Relaxed structures: amorphous Ge32P12S38Te18

A learned potential made each cell by melting and quenching, and DFT then relaxed it at 0 K.

A cell of the glass, with its volume free (Ge32P12S38Te18), relaxed in r2SCAN+rVV10:
100
Lattice="13.9849 0 0 0 13.9849 0 0 0 13.9849" pbc="T T T"
S 1.1 8.155 0.127
S 4.389 8.697 0.084
S 11.8 9.259 0.182
P 13.879 5.156 0.434
S 8.654 13.575 0.925
S 8.753 3.724 1.018
S 12.171 13.171 0.962
Ge 1.591 13.971 0.953
S 11.961 5.685 1.118
Te 5.57 1.947 1.339
Ge 0.584 3.124 1.348
S 8.726 7.507 1.389
Ge 10.572 0.735 1.751
Ge 3.765 0.251 2.041
Ge 7.615 9.482 2.046
Te 4.863 11.782 2.168
S 5.856 5.492 2.377
S 2.368 3.838 2.535
Ge 13.663 13.522 2.557
S 9.57 10.481 2.676
Ge 8.768 12.565 2.883
P 9.272 4.322 3.013
Ge 7.879 6.253 3.014
P 0.566 10.74 3.144
Te 12.948 2.269 3.222
Te 3.342 8.05 3.287
Ge 5.92 3.492 3.377
Ge 2.893 10.604 3.67
S 10.18 13.844 3.971
S 3.092 0.331 4.164
S 8.033 3.113 4.163
P 13.902 8.817 4.246
Ge 2.505 2.498 4.32
Te 6.526 12.527 4.286
Te 13.329 11.947 4.909
P 1.65 7.735 5.039
Te 11.7 6.168 5.262
Te 7.227 7.402 5.309
P 0.456 2.05 5.352
Te 4.546 3.486 5.574
S 3.371 11.136 5.787
S 11.026 2.293 6.025
P 13.089 9.657 6.141
S 0.394 3.825 6.467
Ge 9.115 5.687 6.491
Ge 2.511 9.24 6.657
Ge 9.098 9.154 6.661
Ge 12.141 4.08 6.755
Ge 2.704 5.98 7.311
Te 8.331 13.823 7.287
S 0.548 9.668 7.696
Ge 10.682 0.878 7.766
P 12.331 13.062 7.923
S 0.161 0.174 7.984
Ge 11.859 7.1 7.965
Te 7.26 3.754 8.097
Te 4.324 8.113 8.097
S 9.413 7.319 8.16
Te 4.459 0.198 8.448
Te 7.211 10.218 8.416
S 11.605 4.844 8.741
S 3.494 4.151 8.817
Ge 6.819 1.284 8.885
S 1.07 6.556 8.974
S 10.915 9.627 9.607
S 10.947 1.833 9.702
Ge 5.516 5.255 9.677
S 2.091 11.791 9.924
Ge 1.127 13.82 10.004
Ge 9.402 3.589 10.202
Ge 8.982 10.719 10.24
Ge 1.947 5.009 10.253
Ge 11.898 12.881 10.259
P 3.109 1.226 10.369
S 0.404 3.426 10.738
S 9.698 12.891 10.741
P 11.981 10.645 11.054
S 5.14 10.892 11.102
S 13.821 9.831 11.261
Te 7.602 1.612 11.402
S 12.662 6.606 11.445
S 6.705 7.705 11.399
S 13.439 13.906 11.53
Ge 3.314 12.017 11.788
Te 5.686 3.666 11.91
S 3.845 0.242 12.049
Ge 13.228 4.568 12.25
S 9.302 5.978 12.297
P 9.1 9.519 12.316
Ge 2.725 8.259 12.387
Te 3.123 5.542 12.499
S 11.456 3.19 12.559
Ge 5.842 9.347 12.571
Ge 13.31 8.266 12.844
P 10.849 10.767 13.033
Ge 7.148 6.168 13.249
S 7.619 10.46 13.572
S 1.245 1.804 13.66
Ge 10.351 4.717 13.764
Te 1.91 11.563 13.921

A cell of the glass, with its volume free (Ge32P12S38Te18), relaxed in r2SCAN+rVV10:
100
Lattice="13.9539 0 0 0 13.9539 0 0 0 13.9539" pbc="T T T"
P 6.381 2.012 0.182
S 4.534 12.586 0.193
S 0.142 1.576 0.276
P 12.835 4.658 0.275
S 0.93 5.249 0.264
Ge 7.328 7.261 0.506
Ge 1.124 9.967 0.526
Ge 5.441 0.199 1.379
S 11.725 12.953 1.377
S 6.451 3.447 1.643
Te 6.452 9.645 1.634
S 4.139 6.336 1.67
Ge 4.063 8.641 1.747
P 1.846 4.075 1.782
S 13.931 8.422 1.754
Te 1.292 12.177 1.992
Te 9.421 7.133 2.195
S 12.197 4.777 2.266
S 3.703 1.228 2.388
Ge 11.915 9.651 2.481
Ge 11.323 1.157 2.596
S 7.272 13.95 2.689
P 12.894 11.919 2.815
P 2.584 5.844 2.963
Ge 13.903 3.575 3.155
Ge 7.188 2.122 3.402
S 3.05 9.205 3.615
S 13.387 1.5 3.693
Ge 1.187 7.847 3.857
Te 9.353 3.305 3.958
Te 7.406 6.57 4.013
S 3.733 4.927 4.495
Ge 4.204 0.995 4.551
S 10.623 13.868 4.583
S 4.392 12.744 4.684
S 12.213 9.378 4.82
S 0.215 4.624 5.125
S 5.922 2.242 5.231
Ge 7.834 8.988 5.268
S 10.799 6.023 5.435
Ge 10.375 8.345 5.557
Ge 12.489 12.804 5.619
S 2.388 1.59 5.704
Ge 2.221 3.829 5.806
Ge 8.643 5.035 6.023
S 7.755 12.13 5.995
Ge 10.737 1.818 6.135
S 4.746 10.181 6.546
Ge 5.574 12.244 6.547
S 7.598 7.976 7.374
Te 13.144 1.044 7.492
Ge 12.093 5.981 7.486
S 0.883 8.296 7.518
S 10.828 11.948 7.527
S 9.025 1.221 7.671
Ge 8.821 13.005 7.753
S 4.169 7.151 7.947
S 5.218 13.888 7.958
Ge 5.685 8.841 8.111
Te 1.598 4.559 8.2
Te 10.89 8.451 8.307
Te 10.496 4.203 8.744
Te 0.206 11.576 8.657
S 6.534 4.426 8.866
Ge 13.332 9.149 8.935
P 4.969 3.11 8.957
Ge 2.555 8.23 9.007
Ge 12.151 13.158 8.958
S 7.946 11.972 9.566
P 3.349 4.326 10.003
Te 3.326 10.505 10.112
Te 2.078 0.227 10.169
Ge 4.687 13.282 10.18
Te 9.225 6.295 10.338
P 5.645 9.617 10.35
P 5.573 1.677 10.657
P 7.735 1.999 10.842
S 1.617 7.151 10.821
Te 13.438 3.295 10.903
Ge 12.131 6.033 10.999
Ge 2.067 2.629 11.077
Ge 7.553 4.354 11.144
P 13.824 8.243 11.134
Te 11.034 13.942 11.196
S 5.404 7.83 11.306
Ge 9.267 11.994 11.434
Te 8.108 8.529 12.13
Te 10.617 9.892 12.204
Te 0.123 10.672 12.19
S 5.685 4.95 12.319
Ge 4.949 2.875 12.552
P 8.377 1.851 13.026
Ge 6.05 11.031 13.031
S 9.03 3.8 13.108
S 7.864 12.552 13.084
Ge 12.213 2.492 13.248
S 2.901 2.561 13.207
S 11.76 6.164 13.354
S 3.052 9.137 13.767
Ge 13.672 13.33 13.822

A cell of the glass, with its volume free (Ge32P12S38Te18), relaxed in r2SCAN+rVV10:
100
Lattice="13.9589 0 0 0 13.9589 0 0 0 13.9589" pbc="T T T"
Te 7.692 5.882 0.007
P 9.504 2.421 0.282
Ge 8.209 11.868 0.336
S 10.143 13.041 0.337
S 5.317 8.776 0.463
Te 12.992 3.37 1.312
Te 6.053 2.157 1.444
S 2.973 3.98 1.497
Ge 7.607 8.31 1.478
P 9.981 0.718 1.643
S 4.17 11.47 1.709
Ge 2.09 10.708 1.794
Te 13.863 0.656 1.894
Te 12.099 9.185 1.986
Te 10.324 4.017 2.107
Ge 6.309 4.814 2.053
P 4.055 5.589 2.231
Ge 0.278 7.7 2.197
S 7.377 12.156 2.399
Ge 3.491 1.926 2.505
Ge 7.795 0.383 2.697
S 2.062 8.821 3.024
S 0.975 12.255 2.975
S 0.003 6.169 3.835
Ge 13.263 10.781 3.959
Te 7.958 5.384 4.077
Ge 12.535 0.424 4.179
Ge 11.046 7.649 4.202
S 5.871 8.722 4.226
Te 11.02 12.305 4.21
P 4.052 2.842 4.748
Te 3.957 5.337 4.7
S 4.216 11.819 4.847
P 6.996 0.452 4.941
P 6.285 2.616 4.908
S 9.395 9.17 5.007
Te 12.079 2.715 5.193
Ge 7.694 7.778 5.183
P 0.47 7.497 5.526
P 12.591 8.79 5.717
Ge 5.193 10.051 5.849
S 8.728 0.548 6.068
Ge 9.423 2.857 6.052
P 3.421 0.73 6.161
Ge 1.336 11.017 6.348
Te 13.815 13.477 6.402
P 1.368 1.5 6.603
P 3.367 12.476 6.649
S 3.66 8.775 6.91
S 6.408 3.047 6.955
S 10.35 6.023 7.12
S 6.772 11.009 7.09
S 0.028 6.26 7.222
S 6.977 7.356 7.289
Ge 12.083 7.417 7.494
Ge 4.812 1.677 7.856
S 10.591 2.773 8.082
Ge 5.179 12.166 8.152
Ge 8.749 6.701 8.497
S 0.954 10.591 8.619
S 4.705 5.318 8.783
S 6.013 0.1 8.932
Ge 1.098 1.67 8.946
Ge 2.931 9.651 8.854
S 11.557 10.967 8.919
S 1.787 3.732 9.405
Te 9.692 13.465 9.388
Ge 3.957 3.32 9.516
Ge 11.497 8.759 9.497
S 12.937 1.557 9.617
S 7.902 4.968 9.685
S 2.351 0.039 9.825
Ge 9.628 3.555 9.885
S 9.353 8.301 9.945
S 4.482 10.924 9.863
S 2.388 7.952 10.191
Ge 4.242 6.744 10.425
S 13.104 5.366 10.655
S 6.055 8.025 10.835
P 10.899 11.776 10.778
Te 8.84 1.379 11.244
S 12.807 8.964 11.328
Ge 11.233 4.481 11.553
Ge 13.149 1.103 11.826
Te 4.781 2.419 11.823
Ge 2.689 0.907 11.878
Ge 2.254 11.284 12.148
Te 13.039 12.516 12.094
Ge 12.794 6.935 12.239
S 4.014 5.863 12.466
S 1.006 2.233 12.552
Te 6.419 12.659 12.634
S 10.721 6.318 12.804
Ge 5.721 7.226 12.88
Ge 11.587 2.583 13.106
S 2.697 13.291 13.396
Ge 4.54 10.936 13.471
Te 9.082 9.538 13.599
Te 0.738 6.417 13.93
S 1.122 10.19 13.855

A cell of the glass, with its volume free (Ge32P12S38Te18), relaxed in r2SCAN+rVV10:
100
Lattice="13.9913 0 0 0 13.9913 0 0 0 13.9913" pbc="T T T"
S 11.526 0.249 0.108
Te 4.974 0.268 0.086
Te 1.241 2.799 0.164
Ge 0.599 5.449 0.393
S 13.736 10.498 0.411
Ge 9.945 11.052 0.582
S 8.537 12.859 0.647
P 8.195 9.43 0.89
S 5.064 6.793 1.012
Te 5.75 10.768 1.002
Ge 7.718 6.206 1.09
Te 3.322 12.421 1.218
S 11.678 8.151 1.489
S 8.88 2.123 1.598
S 10.13 5.449 1.847
Ge 11.993 10.342 1.9
Ge 12.208 0.563 2.219
Ge 4.316 8.704 2.163
Te 6.215 3.398 2.341
S 0.082 13.418 2.41
Ge 8.829 0.057 2.484
Te 12.562 3.083 2.638
Ge 4.575 5.367 2.733
Te 1.997 5.933 2.805
Ge 10.042 3.509 2.991
P 8.388 8.647 2.985
Te 2.669 1.847 3.413
Ge 10.771 7.199 3.369
Ge 6.804 11.507 3.41
P 6.228 8.509 3.727
S 10.676 13.68 3.652
S 8.859 10.554 3.768
S 7.068 13.682 3.866
S 0.616 9.501 4.407
Ge 12.654 10.644 4.418
Ge 1.644 3.924 4.621
Ge 13.891 12.8 4.588
S 13.311 6.433 4.708
S 9.212 3.585 5.036
Ge 6.92 3.696 4.963
Te 5.7 6.443 4.975
P 5.506 10.218 4.966
S 2.027 12.458 5.178
Ge 2.472 0.616 5.665
S 13.045 0.613 5.709
Ge 13.335 4.325 5.812
S 3.461 4.22 5.967
Ge 0.375 7.958 6.044
Te 10.087 7.65 6.38
S 2.613 7.671 6.391
S 6.765 10.469 6.627
Te 11.109 10.464 6.687
P 0.588 1.326 6.917
Te 4.387 0.956 7.418
Ge 2.506 5.659 7.395
S 0.377 5.251 7.695
S 3.295 11.36 8.033
S 7.572 5.948 8.2
P 6.149 9.06 8.183
Te 8.539 12.98 8.169
S 7.593 2.753 8.346
Te 13.628 9.149 8.313
S 0.68 13.77 8.399
Ge 9.077 7.533 8.729
Te 11.217 12.69 8.692
S 11.443 4.02 8.786
Ge 2.863 13.427 8.813
S 3.858 5.393 9.178
S 7.824 9.354 9.389
Ge 4.612 10.373 9.513
P 1.413 7.822 9.592
Ge 8.04 1 9.66
Ge 7.801 4.443 9.826
Ge 12.248 5.918 9.987
S 1.008 3.498 10.227
S 5.94 1.094 10.507
Ge 10.072 3.648 10.48
S 10.221 7.113 10.56
P 2.993 9.002 10.598
S 0.252 11.04 10.889
Ge 2.631 4.822 10.985
S 2.815 13.6 11.029
S 9.681 1.484 11.08
S 5.75 11.357 11.214
S 13.181 0.807 11.366
S 5.785 7.141 11.396
P 0.522 7.91 11.64
Ge 4.957 13.424 11.625
Ge 6.335 5.018 11.789
Ge 13.801 2.882 12.012
Te 10.502 11.084 12.009
P 1.591 9.897 12.06
Te 11.691 4.464 12.475
Te 4.289 3.641 12.584
P 2.02 6.488 12.554
Ge 4.039 7.983 12.645
Ge 12.935 11.655 12.658
P 13.445 13.901 13.236
S 7.924 4.678 13.325
S 8.442 7.923 13.564

A cell of the glass, with its volume free (Ge32P12S38Te18), relaxed in r2SCAN+rVV10:
100
Lattice="14.0454 0 0 0 14.0454 0 0 0 14.0454" pbc="T T T"
Ge 3.31 10.134 0.191
Te 11.506 6.468 0.322
Ge 5.358 13.718 0.334
S 12.531 1.681 0.579
Ge 1.107 13.215 0.611
P 9.327 9.858 0.661
S 8.687 1.417 0.762
Te 1.742 6.537 0.85
Ge 0.679 1.634 0.988
Ge 8.935 13.272 1.043
S 4.902 1.593 1.314
Ge 8.366 4.683 1.398
Te 13.839 11.247 1.782
Te 6.713 12.096 1.752
Ge 6.993 2.465 1.896
Ge 10.267 8.109 1.927
Ge 12.34 3.487 2.244
S 3.219 9.571 2.343
S 7.184 6.427 2.47
Te 10.525 12.334 2.822
S 0.839 2.929 2.854
Ge 12.423 0.298 3.044
Ge 1.742 10.9 3.389
P 8.818 7.161 3.586
Te 11.951 9.165 3.603
S 2.387 13.034 3.655
S 11.264 2.166 3.777
S 7.966 9.04 4.129
Ge 7.229 1.93 4.37
Te 12.789 6.579 4.359
S 4.819 4.276 4.704
Ge 0.426 1.758 4.905
S 4.692 9.991 5.016
Te 8.46 13.707 4.955
S 1.035 9.869 5.225
S 8.679 3.371 5.392
S 2.709 6.835 5.441
P 9.269 9.759 5.708
S 2.542 1.654 5.83
S 5.281 13.397 5.828
Ge 3.07 13.558 5.751
P 5.513 2.638 5.908
Te 12.935 13.557 5.946
Ge 2.963 8.988 5.975
Te 0.048 4.122 6.176
Ge 4.468 5.773 6.326
Ge 11.494 6.797 6.591
S 6.13 7.252 6.6
Ge 5.379 11.336 6.685
P 7.207 3.688 6.895
S 9.675 8.138 7.006
Te 11.844 11.195 7.034
Ge 8.87 0.104 7.441
Ge 11.998 3.338 7.445
S 10.441 4.973 7.428
Ge 7.655 10.64 7.435
S 2.189 12.493 7.524
Ge 11.302 0.841 7.58
S 13.156 7.339 8.014
S 4.094 4.621 8.215
S 3.077 9.263 8.18
Ge 7.51 1.883 8.439
P 3.708 11.27 8.386
P 7.067 6.886 8.453
S 8.494 12.321 8.72
S 5.49 0.972 8.964
Ge 12.428 11.811 9.446
Te 6.966 9.176 9.541
Ge 5.428 5.666 9.69
S 1.044 3.991 9.815
S 0.388 10.867 9.821
Ge 12.465 6.475 9.932
Te 12.238 0.315 9.973
Te 12.713 3.815 10.098
S 10.368 6.896 10.515
S 10.831 10.65 10.532
Te 8.674 2.668 10.601
Ge 5.085 1.056 11.144
S 2.948 0.325 11.232
Ge 6.656 4.15 11.258
Te 3.645 6.85 11.383
S 13.959 7.205 11.387
Ge 1.37 5.449 11.52
P 3.394 12.364 11.691
Ge 1.2 11.516 11.778
S 4.878 3.046 12.083
P 11.95 10.029 12.188
Ge 10.717 8.028 12.443
S 6.376 13.735 12.362
S 13.965 13.086 12.717
S 8.699 8.893 12.987
S 1.528 9.627 12.954
Te 7.51 5.749 13.053
S 9.811 12.563 13.103
S 1.927 2.883 13.621
P 0.748 4.649 13.636
Te 5.44 8.868 13.681
P 3.322 12.501 13.895
Ge 4.436 6.297 14.003
P 11.067 11.087 13.987

A cell of the glass, with its volume free (Ge32P12S38Te18), relaxed in r2SCAN+rVV10:
100
Lattice="14.0392 0 0 0 14.0392 0 0 0 14.0392" pbc="T T T"
Ge 13.079 5.486 0.186
Ge 8.184 8.311 0.225
Te 4.666 14.013 0.264
S 12.368 11.097 0.384
S 1.249 2.343 0.527
Ge 4.489 2.84 0.463
P 1.274 4.42 0.713
Te 9.992 6.496 0.965
Te 7.138 13.15 0.951
Ge 13.181 1.904 1.206
S 11.925 3.692 1.256
Te 6.902 3.389 1.362
S 10.187 13.981 1.512
S 3.53 10.598 1.801
Ge 1.716 8.239 2.206
P 1.872 11.913 2.195
S 13.713 6.854 2.385
Te 6.941 8.952 2.379
Te 4.018 6.611 2.565
S 3.897 2.838 2.748
Ge 2.518 4.574 2.723
Ge 12.366 11.071 2.656
P 0.516 10.39 3.056
S 13.303 0.794 3.162
Ge 8.81 10.754 3.175
Ge 11.583 13.369 3.163
Te 10.966 9.031 3.324
Te 6.752 13.336 3.672
S 9.656 2.435 3.769
S 2.49 13.116 3.787
S 0.857 3.821 4.128
Ge 13.66 5.689 4.256
Ge 8.788 0.593 4.715
Te 11.111 5.767 4.894
P 0.708 10.13 5.236
S 10.525 13.27 5.157
S 2.176 8.579 5.286
S 6.199 2.259 5.367
Ge 10.631 3.348 5.567
Ge 8.278 10.045 5.6
Ge 2.261 11.889 5.666
S 4.439 5.287 5.817
Te 6.191 8.405 5.842
Ge 0.885 6.832 5.994
S 4.404 11.475 6.294
S 12.35 2.18 6.49
P 7.587 1.347 6.667
S 9.988 8.968 6.683
Ge 5.588 3.746 6.939
S 1.385 13.597 6.852
Ge 2.568 5.357 7.072
P 8.892 3.089 7.227
P 4.625 9.616 7.31
S 7.675 4.748 7.364
S 13.625 7.691 7.56
Te 7.996 11.909 7.59
S 2.184 3.236 7.766
S 12.643 4.824 8.292
P 12.389 2.73 8.514
P 4.23 0.232 8.563
Ge 4.164 2.607 8.659
Ge 9.36 9.759 8.665
S 3.008 6.627 8.843
P 2.213 13.404 8.789
Ge 6.193 10.456 8.857
S 1.327 10.115 8.974
Ge 1.157 7.873 9.196
Te 10.019 2.31 9.38
P 0.766 0.888 9.618
S 7.543 8.847 9.651
Te 11.487 9.988 10.002
S 13.349 13.466 10.211
Ge 7.017 2.638 10.519
Ge 12.568 5.562 10.453
S 6.842 0.291 10.616
Ge 4.868 11.613 10.596
S 4.785 3.389 10.667
Te 10.059 6.381 10.728
Ge 2.701 10.471 10.7
P 4.766 13.997 10.727
Ge 1.371 3.878 10.834
S 0.033 7.155 11.015
S 3.189 8.356 11.185
Ge 11.777 0.772 11.287
S 1.748 1.558 11.328
S 13.146 3.874 11.795
S 10.314 13.099 12.013
Ge 11.031 8.644 12.365
Te 1.56 11.872 12.539
S 5.526 10.751 12.599
Te 6.646 6.764 12.781
Ge 8.856 5.416 12.922
S 9.11 9.822 12.93
Te 2.956 5.027 13.036
Te 8.33 2.82 13.104
S 13.064 0.425 13.498
Ge 3.375 7.916 13.513
Ge 3.803 11.597 13.791
Ge 11.369 13.007 13.919
S 1.189 8.341 14.011
